Relaxed structures from a DFT study of Os on W's site in free-standing monolayer 2H-WS2

They can include metastable forms and reference structures, such as a clean host or a free molecule. Learned potentials proposed many of the starting structures, and made any amorphous part.

A slab (OsS72W35, charge +2), relaxed in r2SCAN+rVV10:
108
Lattice="19.0199 0 0 -9.5099 16.4717 0 0 0 19" pbc="T T F"
S 3.167 1.828 7.937
S 6.339 1.832 7.936
S 9.509 1.832 7.935
S 12.679 1.833 7.935
S 15.853 1.829 7.936
S -1.584 4.579 7.934
S 1.583 4.579 7.935
S 4.756 4.574 7.936
S 7.925 4.575 7.936
S 11.094 4.576 7.935
S 14.262 4.575 7.935
S -3.172 7.319 7.937
S 0 7.322 7.936
S 3.172 7.318 7.938
S 6.342 7.319 7.936
S 9.509 7.319 7.936
S 12.678 7.319 7.935
S -4.757 10.064 7.937
S -1.586 10.065 7.937
S 1.586 10.065 7.936
S 4.758 10.064 7.936
S 7.927 10.064 7.935
S 11.093 10.064 7.935
S -6.336 12.809 7.934
S -3.168 12.81 7.936
S 0.001 12.812 7.936
S 3.169 12.81 7.935
S 6.337 12.81 7.933
S 9.51 12.814 7.936
S -4.752 15.552 7.934
S -1.585 15.559 7.937
S 1.585 15.559 7.936
S 4.753 15.553 7.933
S 0 1.815 7.957
S -7.937 15.563 7.958
S 7.938 15.564 7.957
Os 0.001 0 9.5
W 6.338 0.004 9.501
W 9.51 0.004 9.5
W 12.682 0.004 9.499
W 4.754 2.744 9.501
W 7.925 2.746 9.501
W 11.094 2.746 9.5
W 14.265 2.745 9.499
W -1.583 2.755 9.5
W 1.583 2.755 9.501
W -0.001 5.492 9.501
W 3.172 5.486 9.501
W 6.34 5.489 9.501
W 9.509 5.49 9.5
W 12.678 5.49 9.5
W 15.846 5.486 9.5
W -1.587 8.234 9.5
W 1.586 8.234 9.501
W 4.758 8.234 9.5
W 7.926 8.234 9.5
W 11.093 8.234 9.5
W 14.261 8.233 9.5
W -3.172 10.98 9.5
W 0 10.981 9.5
W 3.172 10.981 9.5
W 6.345 10.981 9.5
W 9.51 10.981 9.5
W 12.675 10.979 9.5
W -7.915 13.722 9.5
W -4.753 13.725 9.5
W -1.585 13.727 9.5
W 1.586 13.728 9.499
W 4.754 13.726 9.499
W 7.916 13.723 9.5
W -6.331 16.464 9.501
W 6.333 16.465 9.499
S 0 1.815 11.043
S -7.937 15.563 11.043
S 7.938 15.564 11.042
S 3.167 1.828 11.064
S 6.34 1.832 11.066
S 9.51 1.832 11.065
S 12.679 1.832 11.064
S 15.852 1.828 11.064
S -1.585 4.579 11.067
S 1.583 4.579 11.067
S 4.757 4.574 11.066
S 7.925 4.575 11.065
S 11.094 4.575 11.064
S 14.262 4.574 11.065
S -3.173 7.319 11.064
S 0 7.322 11.065
S 3.172 7.319 11.064
S 6.342 7.319 11.065
S 9.51 7.319 11.065
S 12.678 7.319 11.065
S -4.757 10.064 11.063
S -1.585 10.065 11.063
S 1.587 10.066 11.063
S 4.758 10.065 11.063
S 7.927 10.064 11.065
S 11.093 10.064 11.065
S -6.336 12.809 11.066
S -3.167 12.81 11.065
S 0.001 12.812 11.063
S 3.169 12.811 11.063
S 6.336 12.811 11.065
S 9.509 12.814 11.064
S -4.751 15.552 11.067
S -1.584 15.559 11.063
S 1.586 15.559 11.062
S 4.753 15.553 11.065

A slab (OsS72W35, net moment 2 μB), relaxed in r2SCAN+rVV10:
108
Lattice="19.0199 0 0 -9.5099 16.4717 0 0 0 19" pbc="T T F"
S 3.185 1.844 7.936
S 6.348 1.83 7.938
S 9.514 1.829 7.937
S 12.685 1.827 7.938
S 15.859 1.825 7.941
S 0.017 1.86 7.94
S -1.581 4.585 7.936
S 1.589 4.596 7.929
S 4.762 4.582 7.937
S 7.929 4.574 7.938
S 11.099 4.573 7.938
S 14.27 4.572 7.938
S -3.17 7.324 7.937
S 0 7.329 7.937
S 3.171 7.325 7.937
S 6.342 7.32 7.937
S 9.513 7.317 7.938
S 12.683 7.318 7.937
S -4.758 10.069 7.938
S -1.588 10.069 7.937
S 1.582 10.068 7.937
S 4.752 10.062 7.937
S 7.923 10.057 7.937
S 11.099 10.059 7.938
S -6.341 12.817 7.926
S -3.174 12.813 7.94
S -0.004 12.812 7.937
S 3.163 12.807 7.937
S 6.324 12.797 7.929
S 9.506 12.791 7.936
S 4.749 15.548 7.936
S 7.908 15.527 7.941
S -4.76 15.554 7.926
S -1.588 15.557 7.938
S 1.583 15.555 7.937
S -8.009 15.606 8.012
W 3.207 0.025 9.5
W 9.509 -0.001 9.5
Os 18.883 0.08 9.5
W 7.931 2.745 9.5
W 11.1 2.743 9.5
W 14.272 2.741 9.5
W -1.574 2.762 9.5
W 1.626 2.785 9.5
W 4.766 2.752 9.5
W -3.168 5.493 9.5
W 0.004 5.5 9.5
W 3.172 5.498 9.5
W 6.345 5.492 9.5
W 9.514 5.488 9.5
W 12.684 5.488 9.5
W -4.755 8.237 9.5
W -1.586 8.241 9.5
W 1.586 8.24 9.5
W 4.756 8.235 9.5
W 7.926 8.23 9.5
W 11.099 8.23 9.5
W -6.34 10.989 9.5
W -3.172 10.982 9.5
W -0.003 10.983 9.5
W 3.167 10.978 9.5
W 6.334 10.976 9.5
W 9.51 10.968 9.5
W -4.764 13.731 9.5
W -1.587 13.728 9.5
W 1.58 13.725 9.5
W 4.749 13.719 9.5
W 7.912 13.671 9.5
W 11.092 13.682 9.5
W -3.177 16.467 9.5
W 3.169 16.468 9.5
W 6.331 16.454 9.5
S -8.009 15.606 10.988
S 3.185 1.844 11.064
S 6.348 1.829 11.062
S 9.514 1.829 11.063
S 12.685 1.827 11.062
S 15.859 1.825 11.059
S 0.017 1.86 11.059
S -1.581 4.584 11.064
S 1.589 4.596 11.071
S 4.762 4.582 11.063
S 7.929 4.574 11.063
S 11.099 4.573 11.062
S 14.27 4.572 11.062
S -3.17 7.324 11.063
S 0 7.329 11.063
S 3.171 7.325 11.064
S 6.342 7.32 11.063
S 9.513 7.317 11.063
S 12.683 7.318 11.063
S -4.758 10.069 11.062
S -1.588 10.069 11.063
S 1.582 10.068 11.063
S 4.752 10.062 11.064
S 7.923 10.057 11.063
S 11.099 10.059 11.062
S -6.341 12.817 11.074
S -3.174 12.814 11.06
S -0.004 12.812 11.063
S 3.163 12.807 11.063
S 6.324 12.797 11.071
S 9.506 12.792 11.064
S 4.749 15.549 11.064
S 7.908 15.527 11.059
S -4.76 15.554 11.074
S -1.588 15.557 11.062
S 1.583 15.555 11.063

A slab (OsS72W35), relaxed in r2SCAN+rVV10:
108
Lattice="19.0199 0 0 -9.5099 16.4717 0 0 0 19" pbc="T T F"
S 6.378 1.836 7.937
S 9.526 1.83 7.937
S 12.686 1.822 7.936
S 15.865 1.804 7.942
S 3.248 1.873 7.924
S -1.563 4.534 7.939
S 1.599 4.575 7.917
S 4.782 4.601 7.937
S 7.945 4.584 7.937
S 11.109 4.576 7.939
S 14.278 4.56 7.941
S -3.167 7.304 7.941
S -0.002 7.302 7.943
S 3.171 7.316 7.937
S 6.35 7.33 7.938
S 9.52 7.328 7.939
S 12.686 7.321 7.939
S -4.766 10.072 7.941
S -1.597 10.057 7.938
S 1.57 10.052 7.938
S 4.74 10.054 7.936
S 7.923 10.071 7.936
S 11.09 10.081 7.942
S -6.363 12.846 7.939
S -3.185 12.815 7.942
S -0.017 12.801 7.938
S 3.141 12.792 7.934
S 6.3 12.781 7.936
S 9.497 12.833 7.942
S 1.569 15.546 7.936
S 4.711 15.532 7.936
S 7.809 15.487 7.879
S -4.747 15.565 7.916
S -1.586 15.555 7.936
S 0.063 1.72 8.017
S -7.986 15.661 8.017
W 3.26 0.084 9.5
W -1.557 2.709 9.5
W 11.109 2.743 9.5
W 14.275 2.724 9.5
W 1.705 2.777 9.5
W 4.805 2.771 9.5
W 7.952 2.753 9.5
W -3.154 5.465 9.501
W 0.014 5.464 9.501
W 3.172 5.492 9.501
W 6.363 5.505 9.501
W 9.526 5.497 9.501
W 12.692 5.488 9.501
W -4.755 8.233 9.501
W -1.588 8.224 9.501
W 1.583 8.224 9.501
W 4.754 8.232 9.501
W 7.933 8.245 9.501
W 11.101 8.244 9.501
W -6.352 11.003 9.501
W -3.179 10.98 9.501
W -0.014 10.97 9.501
W 3.153 10.967 9.501
W 6.324 10.963 9.501
W 9.499 10.996 9.501
W -4.769 13.748 9.501
W -1.594 13.727 9.501
W 1.567 13.714 9.5
W 4.718 13.702 9.5
W 7.865 13.721 9.5
W -7.94 13.764 9.5
Os 9.251 16.32 9.5
W 6.306 16.418 9.5
W -3.165 16.468 9.5
W -0.002 16.468 9.5
W 3.149 16.463 9.5
S 0.063 1.72 10.984
S -7.987 15.662 10.983
S 6.378 1.836 11.064
S 9.526 1.829 11.064
S 12.687 1.821 11.065
S 15.865 1.804 11.058
S 3.248 1.873 11.077
S -1.563 4.534 11.062
S 1.599 4.575 11.084
S 4.782 4.601 11.064
S 7.945 4.584 11.064
S 11.109 4.576 11.063
S 14.278 4.559 11.06
S -3.167 7.303 11.061
S -0.002 7.302 11.059
S 3.171 7.316 11.065
S 6.35 7.33 11.064
S 9.52 7.328 11.063
S 12.686 7.321 11.064
S -4.766 10.073 11.061
S -1.597 10.057 11.064
S 1.571 10.052 11.064
S 4.74 10.054 11.065
S 7.923 10.072 11.066
S 11.09 10.081 11.06
S -6.363 12.846 11.062
S -3.185 12.815 11.059
S -0.017 12.801 11.064
S 3.142 12.792 11.067
S 6.3 12.782 11.064
S 9.497 12.834 11.059
S 1.569 15.546 11.065
S 4.711 15.532 11.064
S 7.809 15.487 11.121
S -4.747 15.565 11.084
S -1.586 15.555 11.065

A slab (OsS72W35, charge +1, net moment 1 μB), relaxed in r2SCAN+rVV10:
108
Lattice="19.0199 0 0 -9.5099 16.4717 0 0 0 19" pbc="T T F"
S 6.358 1.836 7.935
S 9.518 1.832 7.936
S 12.682 1.828 7.935
S 15.858 1.818 7.939
S 3.205 1.85 7.931
S -1.574 4.558 7.936
S 1.59 4.582 7.924
S 4.769 4.588 7.935
S 7.935 4.581 7.936
S 11.101 4.577 7.936
S 14.27 4.569 7.938
S -3.17 7.313 7.938
S -0.001 7.315 7.939
S 3.172 7.319 7.936
S 6.346 7.326 7.936
S 9.515 7.325 7.936
S 12.682 7.321 7.936
S -4.762 10.069 7.938
S -1.591 10.062 7.937
S 1.579 10.06 7.937
S 4.749 10.06 7.936
S 7.925 10.068 7.935
S 11.092 10.073 7.938
S -6.349 12.829 7.936
S -3.175 12.813 7.938
S -0.008 12.808 7.937
S 3.155 12.802 7.935
S 6.317 12.796 7.935
S 9.504 12.824 7.939
S 4.731 15.544 7.935
S 7.869 15.524 7.918
S -4.746 15.558 7.924
S -1.585 15.558 7.936
S 1.577 15.554 7.936
S 0.029 1.773 7.984
S -7.96 15.61 7.984
W 3.225 0.037 9.5
W 6.342 0.002 9.5
W 9.509 0.002 9.5
W 12.67 -0.001 9.5
W -1.572 2.734 9.5
W 11.101 2.746 9.5
W 14.269 2.736 9.5
W 1.645 2.774 9.5
W 4.78 2.759 9.5
W 7.938 2.751 9.5
W -3.164 5.478 9.5
W 0.006 5.48 9.5
W 3.174 5.491 9.5
W 6.351 5.498 9.5
W 9.518 5.494 9.5
W 12.685 5.49 9.5
W -1.587 8.231 9.5
W 1.585 8.231 9.5
W 4.757 8.233 9.5
W 7.93 8.24 9.5
W 11.098 8.24 9.5
W 14.263 8.234 9.5
W -6.348 10.993 9.5
W -3.175 10.981 9.5
W -0.007 10.977 9.5
W 3.163 10.975 9.5
W 6.335 10.972 9.5
W 9.505 10.989 9.5
W -7.928 13.742 9.5
W -4.76 13.736 9.5
W -1.589 13.728 9.5
W 1.576 13.723 9.5
W 4.735 13.715 9.5
W 7.891 13.721 9.5
W 6.319 16.444 9.5
Os 9.372 16.392 9.5
S 0.029 1.773 11.016
S -7.96 15.61 11.015
S 6.358 1.836 11.064
S 9.518 1.832 11.064
S 12.682 1.828 11.065
S 15.858 1.818 11.061
S 3.205 1.85 11.068
S -1.574 4.558 11.064
S 1.591 4.582 11.075
S 4.769 4.588 11.064
S 7.935 4.581 11.064
S 11.101 4.577 11.063
S 14.27 4.569 11.062
S -3.17 7.313 11.061
S -0.001 7.315 11.061
S 3.172 7.319 11.064
S 6.346 7.325 11.064
S 9.515 7.325 11.063
S 12.682 7.321 11.063
S -4.762 10.069 11.061
S -1.591 10.062 11.063
S 1.579 10.06 11.063
S 4.749 10.06 11.064
S 7.925 10.068 11.065
S 11.092 10.073 11.062
S -6.349 12.829 11.063
S -3.176 12.813 11.061
S -0.008 12.808 11.063
S 3.155 12.802 11.066
S 6.318 12.796 11.065
S 9.504 12.823 11.061
S 4.731 15.544 11.065
S 7.869 15.524 11.082
S -4.746 15.557 11.075
S -1.585 15.558 11.063
S 1.577 15.554 11.064

A slab (OsS72W35, charge +2), relaxed in HSE06:
108
Lattice="18.9535 0 0 -9.4768 16.4142 0 0 0 19" pbc="T T F"
S 3.155 1.821 7.941
S 6.318 1.825 7.94
S 9.477 1.826 7.94
S 12.636 1.826 7.94
S 15.798 1.822 7.941
S -1.579 4.564 7.938
S 1.577 4.565 7.939
S 4.74 4.558 7.94
S 7.897 4.56 7.94
S 11.055 4.56 7.94
S 14.213 4.558 7.94
S -3.161 7.294 7.941
S 0 7.298 7.94
S 3.161 7.294 7.941
S 6.319 7.294 7.94
S 9.476 7.294 7.94
S 12.633 7.294 7.94
S -4.741 10.029 7.941
S -1.58 10.03 7.941
S 1.581 10.031 7.941
S 4.741 10.03 7.941
S 7.899 10.03 7.94
S 11.054 10.029 7.94
S -6.312 12.765 7.939
S -3.156 12.765 7.94
S 0.001 12.767 7.941
S 3.158 12.766 7.94
S 6.314 12.766 7.938
S 9.477 12.77 7.94
S -4.734 15.498 7.938
S -1.579 15.504 7.941
S 1.58 15.505 7.941
S 4.736 15.499 7.938
S 0 1.808 7.962
S -7.91 15.509 7.962
S 7.913 15.511 7.963
Os 0.002 0 9.499
W 6.317 0.003 9.5
W 9.477 0.004 9.5
W 12.638 0.004 9.5
W -1.575 2.744 9.5
W 1.575 2.745 9.5
W 4.737 2.735 9.5
W 7.897 2.736 9.5
W 11.056 2.737 9.5
W 14.217 2.735 9.5
W -0.001 5.474 9.5
W 3.161 5.468 9.5
W 6.318 5.471 9.5
W 9.476 5.471 9.5
W 12.634 5.471 9.5
W 15.792 5.468 9.5
W -1.581 8.206 9.5
W 1.58 8.206 9.5
W 4.741 8.205 9.5
W 7.898 8.206 9.5
W 11.055 8.206 9.5
W 14.211 8.205 9.5
W -3.16 10.942 9.5
W 0 10.943 9.5
W 3.161 10.943 9.5
W 6.322 10.943 9.5
W 9.476 10.944 9.5
W 12.631 10.942 9.5
W -7.887 13.677 9.5
W -4.736 13.676 9.5
W -1.579 13.68 9.5
W 1.581 13.68 9.5
W 4.737 13.678 9.5
W 7.889 13.678 9.5
W -6.311 16.405 9.5
W 6.313 16.406 9.5
S 0.001 1.807 11.037
S -7.911 15.51 11.037
S 7.913 15.511 11.037
S 3.155 1.821 11.059
S 6.318 1.825 11.06
S 9.477 1.826 11.06
S 12.636 1.826 11.06
S 15.798 1.822 11.059
S -1.579 4.564 11.061
S 1.577 4.564 11.061
S 4.739 4.558 11.06
S 7.897 4.56 11.06
S 11.055 4.56 11.06
S 14.213 4.559 11.06
S -3.161 7.294 11.059
S 0 7.298 11.06
S 3.161 7.294 11.059
S 6.319 7.294 11.06
S 9.476 7.294 11.06
S 12.633 7.294 11.06
S -4.74 10.029 11.059
S -1.58 10.03 11.059
S 1.581 10.031 11.059
S 4.741 10.03 11.058
S 7.899 10.03 11.06
S 11.054 10.03 11.06
S -6.313 12.765 11.061
S -3.156 12.765 11.06
S 0.001 12.767 11.059
S 3.158 12.766 11.06
S 6.314 12.766 11.061
S 9.477 12.77 11.06
S -4.734 15.498 11.062
S -1.579 15.504 11.059
S 1.58 15.505 11.058
S 4.736 15.499 11.061

A slab (OsS72W35, charge +1, net moment 1 μB), relaxed in HSE06:
108
Lattice="18.9535 0 0 -9.4768 16.4142 0 0 0 19" pbc="T T F"
S 3.195 1.844 7.937
S 6.337 1.829 7.94
S 9.485 1.826 7.941
S 12.638 1.822 7.94
S 15.803 1.812 7.944
S -1.569 4.542 7.941
S 1.586 4.566 7.93
S 4.753 4.573 7.94
S 7.908 4.565 7.941
S 11.063 4.561 7.941
S 14.22 4.552 7.943
S -3.159 7.287 7.943
S -0.002 7.289 7.943
S 3.16 7.294 7.941
S 6.324 7.301 7.941
S 9.482 7.3 7.942
S 12.637 7.296 7.941
S -4.745 10.034 7.943
S -1.586 10.027 7.942
S 1.572 10.025 7.941
S 4.731 10.025 7.941
S 7.897 10.034 7.94
S 11.053 10.039 7.943
S -6.328 12.784 7.941
S -3.165 12.768 7.943
S -0.009 12.763 7.941
S 3.142 12.757 7.939
S 6.293 12.75 7.94
S 9.471 12.78 7.944
S -4.73 15.504 7.93
S -1.58 15.504 7.941
S 1.571 15.499 7.941
S 4.712 15.489 7.94
S 7.838 15.468 7.923
S 0.03 1.761 7.991
S -7.937 15.559 7.991
W 3.211 0.036 9.5
W 6.321 0.003 9.5
W 9.475 0.001 9.5
W 12.625 -0.002 9.5
W -1.565 2.723 9.5
W 7.91 2.741 9.5
W 11.063 2.736 9.5
W 14.22 2.726 9.5
W 1.637 2.763 9.5
W 4.764 2.75 9.5
W -3.152 5.458 9.5
W 0.005 5.461 9.5
W 3.163 5.473 9.5
W 6.329 5.48 9.5
W 9.484 5.476 9.5
W 12.641 5.471 9.5
W -1.582 8.202 9.5
W 1.579 8.202 9.5
W 4.739 8.205 9.5
W 7.902 8.212 9.5
W 11.059 8.212 9.5
W 14.213 8.206 9.5
W -3.165 10.943 9.5
W -0.007 10.938 9.5
W 3.15 10.936 9.5
W 6.311 10.934 9.5
W -6.326 10.955 9.5
W 9.471 10.951 9.5
W -7.901 13.697 9.5
W -4.745 13.688 9.5
W -1.584 13.68 9.5
W 1.57 13.674 9.5
W 4.717 13.666 9.5
W 7.861 13.674 9.5
Os 9.335 16.332 9.5
W 6.297 16.385 9.5
S 0.03 1.761 11.008
S -7.937 15.559 11.008
S 3.195 1.844 11.063
S 6.337 1.829 11.06
S 9.485 1.826 11.06
S 12.638 1.822 11.06
S 15.803 1.812 11.056
S -1.569 4.542 11.059
S 1.585 4.566 11.07
S 4.753 4.573 11.06
S 7.908 4.565 11.06
S 11.063 4.561 11.059
S 14.22 4.552 11.058
S -3.159 7.287 11.057
S -0.002 7.289 11.057
S 3.16 7.294 11.059
S 6.324 7.301 11.06
S 9.482 7.3 11.059
S 12.637 7.296 11.059
S -4.745 10.034 11.057
S -1.586 10.027 11.059
S 1.572 10.025 11.059
S 4.731 10.025 11.06
S 7.897 10.034 11.06
S 11.053 10.039 11.058
S -6.328 12.784 11.059
S -3.165 12.768 11.057
S -0.009 12.763 11.059
S 3.142 12.757 11.062
S 6.294 12.75 11.061
S 9.471 12.78 11.056
S -4.73 15.504 11.071
S -1.58 15.504 11.06
S 1.571 15.499 11.06
S 4.712 15.489 11.06
S 7.838 15.468 11.077

A slab (OsS72W35, net moment 2 μB), relaxed in HSE06:
108
Lattice="18.9535 0 0 -9.4768 16.4142 0 0 0 19" pbc="T T F"
S 3.176 1.84 7.941
S 6.327 1.823 7.942
S 9.482 1.822 7.941
S 12.643 1.82 7.943
S 15.806 1.817 7.947
S 0.019 1.855 7.948
S -1.575 4.571 7.94
S 1.585 4.584 7.933
S 4.746 4.567 7.941
S 7.903 4.558 7.941
S 11.062 4.556 7.942
S 14.222 4.555 7.943
S -3.159 7.299 7.942
S 0 7.305 7.941
S 3.161 7.301 7.94
S 6.32 7.294 7.941
S 9.481 7.291 7.942
S 12.64 7.291 7.941
S -4.741 10.034 7.942
S -1.583 10.035 7.941
S 1.576 10.033 7.941
S 4.734 10.027 7.941
S 7.894 10.021 7.941
S 11.061 10.023 7.943
S 6.3 12.75 7.934
S 9.471 12.744 7.941
S -6.321 12.773 7.931
S -3.164 12.77 7.945
S -0.005 12.768 7.941
S 3.151 12.762 7.942
S -4.745 15.501 7.931
S -1.583 15.503 7.942
S 1.577 15.5 7.942
S 4.731 15.493 7.941
S 7.881 15.47 7.949
S -7.988 15.555 8.019
W 3.194 0.027 9.5
W 9.476 -0.001 9.5
Os 18.813 0.083 9.501
W 4.752 2.744 9.5
W 7.905 2.735 9.5
W 11.062 2.733 9.5
W 14.224 2.731 9.5
W -1.566 2.756 9.5
W 1.623 2.778 9.5
W -3.156 5.475 9.5
W 0.004 5.483 9.5
W 3.162 5.481 9.499
W 6.324 5.473 9.499
W 9.482 5.468 9.5
W 12.641 5.468 9.5
W -4.738 8.208 9.5
W -1.581 8.213 9.5
W 1.58 8.212 9.5
W 4.739 8.207 9.5
W 7.899 8.201 9.5
W 11.061 8.201 9.5
W -6.318 10.95 9.5
W -3.162 10.944 9.5
W -0.004 10.945 9.5
W 3.155 10.94 9.5
W 6.311 10.935 9.5
W 9.476 10.927 9.5
W 7.882 13.619 9.501
W 11.05 13.635 9.5
W -4.749 13.685 9.5
W -1.582 13.681 9.5
W 1.574 13.677 9.5
W 4.731 13.669 9.501
W -3.164 16.411 9.5
W 3.158 16.41 9.501
W 6.308 16.393 9.501
S -7.988 15.555 10.981
S 3.176 1.84 11.059
S 6.327 1.824 11.057
S 9.482 1.822 11.058
S 12.642 1.821 11.058
S 15.806 1.817 11.054
S 0.02 1.856 11.053
S -1.575 4.571 11.06
S 1.585 4.584 11.066
S 4.746 4.567 11.058
S 7.903 4.558 11.058
S 11.062 4.556 11.058
S 14.221 4.556 11.057
S -3.159 7.299 11.058
S 0 7.305 11.058
S 3.161 7.301 11.059
S 6.32 7.294 11.058
S 9.481 7.291 11.058
S 12.64 7.291 11.058
S -4.741 10.034 11.058
S -1.583 10.035 11.059
S 1.576 10.033 11.059
S 4.734 10.026 11.059
S 7.894 10.02 11.059
S 11.061 10.023 11.057
S 6.3 12.749 11.067
S 9.472 12.743 11.06
S -6.32 12.773 11.069
S -3.164 12.77 11.055
S -0.005 12.767 11.059
S 3.151 12.762 11.059
S -4.744 15.502 11.069
S -1.583 15.503 11.058
S 1.577 15.5 11.058
S 4.731 15.493 11.061
S 7.882 15.471 11.052

A slab (OsS72W35, charge -1, net moment 1 μB), relaxed in r2SCAN+rVV10:
108
Lattice="19.0199 0 0 -9.5099 16.4717 0 0 0 19" pbc="T T F"
S 6.367 1.835 7.939
S 9.521 1.83 7.938
S 12.683 1.826 7.938
S 15.856 1.813 7.943
S 3.228 1.864 7.929
S -1.569 4.565 7.923
S 1.588 4.569 7.92
S 4.771 4.597 7.938
S 7.938 4.582 7.938
S 11.105 4.577 7.939
S 14.275 4.571 7.942
S -3.168 7.314 7.94
S -0.002 7.311 7.943
S 3.166 7.315 7.938
S 6.344 7.328 7.938
S 9.516 7.328 7.939
S 12.684 7.324 7.939
S -4.76 10.073 7.939
S -1.592 10.062 7.937
S 1.573 10.057 7.937
S 4.74 10.055 7.937
S 7.922 10.071 7.937
S 11.093 10.08 7.943
S -6.352 12.836 7.937
S -3.177 12.813 7.942
S -0.012 12.804 7.937
S 3.145 12.796 7.934
S 6.304 12.785 7.938
S 9.503 12.826 7.942
S 1.574 15.549 7.937
S 4.724 15.539 7.94
S 7.813 15.486 7.877
S -4.735 15.557 7.914
S -1.582 15.556 7.937
S 0.027 1.689 8.043
S -7.942 15.633 7.997
W 9.51 -0.002 9.5
W 3.275 0.069 9.5
W 11.102 2.746 9.5
W 14.271 2.734 9.5
W -1.599 2.766 9.5
W 1.678 2.77 9.5
W 4.789 2.768 9.5
W 7.944 2.752 9.5
W -3.151 5.481 9.5
W 0.007 5.472 9.5
W 3.163 5.489 9.5
W 6.354 5.503 9.5
W 9.52 5.496 9.5
W 12.689 5.492 9.5
W -4.754 8.239 9.5
W -1.588 8.233 9.5
W 1.581 8.231 9.5
W 4.75 8.231 9.5
W 7.928 8.243 9.5
W 11.099 8.243 9.5
W -6.341 10.999 9.5
W -3.174 10.981 9.5
W -0.009 10.974 9.5
W 3.154 10.97 9.5
W 6.324 10.965 9.5
W 9.501 10.994 9.5
W -4.761 13.742 9.5
W -1.589 13.727 9.5
W 1.57 13.717 9.5
W 4.721 13.707 9.5
W 7.873 13.715 9.5
W -7.925 13.75 9.5
Os 9.321 16.238 9.5
W 6.31 16.441 9.5
W -3.164 16.464 9.5
W 3.155 16.463 9.5
S 0.027 1.689 10.957
S -7.942 15.634 11.003
S 6.367 1.835 11.061
S 9.521 1.83 11.062
S 12.683 1.826 11.063
S 15.856 1.813 11.057
S 3.228 1.864 11.071
S -1.569 4.565 11.077
S 1.588 4.569 11.081
S 4.771 4.597 11.062
S 7.938 4.582 11.062
S 11.105 4.577 11.061
S 14.275 4.571 11.058
S -3.168 7.314 11.06
S -0.002 7.311 11.058
S 3.166 7.315 11.062
S 6.345 7.328 11.062
S 9.516 7.328 11.061
S 12.684 7.324 11.061
S -4.76 10.073 11.061
S -1.592 10.062 11.063
S 1.573 10.057 11.064
S 4.74 10.055 11.063
S 7.922 10.071 11.063
S 11.093 10.08 11.057
S -6.352 12.836 11.063
S -3.177 12.813 11.058
S -0.012 12.804 11.063
S 3.145 12.796 11.066
S 6.304 12.785 11.063
S 9.503 12.826 11.057
S 1.574 15.549 11.063
S 4.724 15.539 11.06
S 7.813 15.486 11.123
S -4.735 15.557 11.086
S -1.582 15.556 11.063

A slab (OsS72W35, charge -1, net moment 1 μB), relaxed in r2SCAN+rVV10:
108
Lattice="19.0199 0 0 -9.5099 16.4717 0 0 0 19" pbc="T T F"
S 6.368 1.831 7.937
S 9.52 1.828 7.937
S 12.684 1.823 7.936
S 15.862 1.814 7.942
S 3.23 1.86 7.929
S -1.568 4.55 7.937
S 1.597 4.589 7.913
S 4.774 4.594 7.938
S 7.939 4.58 7.937
S 11.106 4.574 7.938
S 14.278 4.564 7.942
S -3.165 7.31 7.938
S 0 7.311 7.941
S 3.172 7.321 7.936
S 6.347 7.327 7.937
S 9.518 7.326 7.938
S 12.687 7.32 7.938
S -4.758 10.068 7.939
S -1.591 10.059 7.936
S 1.575 10.057 7.936
S 4.744 10.058 7.936
S 7.925 10.068 7.937
S 11.098 10.074 7.942
S -6.34 12.828 7.923
S -3.178 12.812 7.942
S -0.012 12.803 7.935
S 3.146 12.795 7.933
S 6.311 12.79 7.94
S 9.5 12.822 7.943
S 1.57 15.547 7.936
S 4.716 15.536 7.937
S 7.81 15.492 7.877
S -4.758 15.559 7.919
S -1.591 15.553 7.937
S 0.06 1.774 7.997
S -8.033 15.648 8.043
W 3.24 0.065 9.5
W -1.562 2.73 9.5
W 7.944 2.749 9.499
W 11.105 2.742 9.499
W 14.273 2.728 9.499
W 1.699 2.799 9.5
W 4.793 2.761 9.499
W -3.154 5.478 9.499
W 0.013 5.475 9.499
W 3.168 5.497 9.499
W 6.357 5.501 9.499
W 9.521 5.494 9.499
W 12.69 5.487 9.499
W -4.75 8.232 9.499
W -1.586 8.23 9.499
W 1.585 8.23 9.499
W 4.755 8.233 9.499
W 7.93 8.239 9.499
W 11.102 8.24 9.499
W -6.337 11 9.5
W -3.172 10.978 9.499
W -0.009 10.974 9.499
W 3.156 10.97 9.499
W 6.327 10.969 9.499
W 9.505 10.989 9.5
W -4.766 13.739 9.5
W -1.589 13.723 9.499
W 1.569 13.716 9.499
W 4.723 13.704 9.499
W 7.885 13.712 9.5
W 11.107 13.701 9.5
W 6.306 16.429 9.5
Os 9.215 16.422 9.5
W -3.174 16.464 9.499
W -0.005 16.467 9.499
W 3.15 16.463 9.499
S 0.06 1.775 11.003
S -8.032 15.648 10.957
S 6.369 1.831 11.061
S 9.52 1.828 11.061
S 12.684 1.823 11.062
S 15.861 1.814 11.057
S 3.23 1.861 11.07
S -1.568 4.55 11.062
S 1.597 4.59 11.086
S 4.774 4.594 11.06
S 7.939 4.58 11.06
S 11.106 4.574 11.06
S 14.277 4.564 11.056
S -3.165 7.31 11.06
S 0 7.311 11.057
S 3.172 7.321 11.062
S 6.347 7.327 11.061
S 9.518 7.325 11.06
S 12.687 7.319 11.06
S -4.758 10.068 11.059
S -1.591 10.059 11.062
S 1.574 10.057 11.062
S 4.744 10.058 11.062
S 7.925 10.068 11.062
S 11.098 10.074 11.057
S -6.34 12.828 11.076
S -3.178 12.812 11.057
S -0.012 12.803 11.062
S 3.145 12.795 11.065
S 6.31 12.79 11.06
S 9.5 12.822 11.057
S 1.569 15.547 11.062
S 4.716 15.536 11.062
S 7.81 15.492 11.123
S -4.758 15.559 11.08
S -1.59 15.553 11.061
